Relaxed point defects in Ag2CrO4 (Pnma)

Each is one defect in a periodic cell, named by the atoms that it adds and removes. Nearby atoms may have rearranged, and its site needn't be the most stable one. Unless it was free, the lattice is the bulk crystal's, which may come from another functional.

One O vacancy (Ag32Cr16O63), relaxed in r2SCAN+U:
111
Lattice="10.0401 -6.9404 0 -20.0802 0 0 -10.0401 13.8808 -11.0091" pbc="T T T"
Ag -20.093 6.942 -10.959
Ag -20.093 10.409 -10.959
Ag -13.729 8.676 -10.943
Ag -3.604 8.676 -10.908
Cr -23.254 12.146 -10.871
Cr -13.214 12.145 -10.871
O -11.574 12.135 -10.538
O -21.614 12.157 -10.538
O -13.913 6.536 -10.184
O -3.848 6.558 -10.191
O -23.928 10.793 -10.191
O -13.913 10.815 -10.184
O -11.591 8.676 -9.742
O -21.524 8.676 -9.644
O -6.646 8.676 -9.568
O -16.545 8.676 -9.464
O -8.902 6.522 -9.103
O -8.902 10.829 -9.103
O -18.893 6.583 -9.041
O -18.893 10.768 -9.041
O -16.603 5.19 -8.679
O -6.563 5.22 -8.679
Cr -18.251 5.208 -8.384
Cr -8.211 5.202 -8.384
Ag -5.015 6.992 -8.287
Ag -8.73 8.676 -8.327
Ag -25.095 10.359 -8.287
Ag -5.011 3.506 -8.197
Ag -11.372 5.17 -8.159
Ag -1.332 5.241 -8.159
Ag -15.051 6.904 -8.197
Cr -11.906 8.676 -8.127
Cr -21.85 8.676 -8.03
Ag -18.509 8.676 -8.027
O -23.504 8.676 -7.759
O -13.558 8.676 -7.8
O -1.18 3.075 -7.444
O -11.22 7.336 -7.444
O -11.139 3.072 -7.321
O -21.179 7.338 -7.321
O -13.569 5.185 -7.025
O -3.529 5.225 -7.025
O -18.595 5.182 -6.767
O -8.555 5.229 -6.767
O -16.244 3.072 -6.376
O -6.448 3.093 -6.364
O -16.488 7.318 -6.364
O -6.204 7.339 -6.376
O 1.516 1.735 -5.951
Ag -9.425 0.347 -5.715
Cr -16.914 1.735 -5.666
Ag -9.425 3.123 -5.715
Cr -6.901 1.735 -5.572
Ag -20.101 3.488 -5.497
Ag -16.423 5.157 -5.531
Ag -6.383 5.253 -5.531
Ag -10.061 6.923 -5.497
Ag -13.685 1.735 -5.405
Ag -3.656 1.735 -5.413
Cr -13.263 5.212 -5.402
Cr -3.223 5.199 -5.402
O -21.677 5.165 -5.083
O -11.637 5.245 -5.083
O -13.939 -0.404 -4.696
O -3.959 -0.384 -4.748
O -13.939 3.874 -4.696
O -3.959 3.855 -4.748
O -11.579 1.735 -4.198
O -1.501 1.735 -4.219
O -16.563 1.735 -4.056
O -6.6 1.735 -3.974
O -8.991 -0.481 -3.595
O 1.188 -0.329 -3.562
O -18.892 3.799 -3.562
O -8.991 3.951 -3.595
O 3.45 -1.764 -3.188
O -6.59 -1.706 -3.188
Ag -8.832 1.735 -3.002
Cr -8.238 -1.77 -2.879
Cr 1.802 -1.7 -2.879
Ag -11.396 -1.722 -2.756
Ag -1.356 -1.748 -2.756
Ag -5.045 -3.456 -2.738
Ag 5.085 -3.432 -2.717
Ag -15.086 -0.014 -2.738
Ag -4.956 -0.038 -2.717
Ag -18.643 1.735 -2.716
Cr -11.91 1.735 -2.598
Cr -1.808 1.735 -2.6
O -13.564 1.735 -2.299
O -3.455 1.735 -2.29
O -11.177 -3.858 -1.912
O -1.194 -3.863 -1.901
O -11.234 0.393 -1.901
O -1.136 0.388 -1.912
O -13.515 -1.733 -1.484
O -3.475 -1.737 -1.484
O -8.548 -1.755 -1.263
O 1.492 -1.715 -1.263
O -6.196 -3.865 -0.782
O 3.884 -3.86 -0.832
O -16.236 0.395 -0.782
O -6.156 0.39 -0.832
O 1.542 -5.205 -0.604
O -8.503 -5.205 -0.351
Cr 3.165 -5.205 -0.19
Cr -6.856 -5.205 -0.068
Ag -16.421 -1.744 -0.05
Ag -6.381 -1.726 -0.05
Ag 0.007 -6.92 -0.014
Ag 0.007 -3.49 -0.014
